Relaxed crystal structures

LaAsSe (P4/nmm), relaxed in r2SCAN+rVV10:
{"group": "P4/nmm", "origin": 2, "cell": {"a": 4.064, "c": 9.135}, "sites": [["La", "2c", 0.25, 0.25, 0.281], ["As", "2a", 0.75, 0.25, 0], ["Se", "2c", 0.25, 0.25, 0.6269]]}
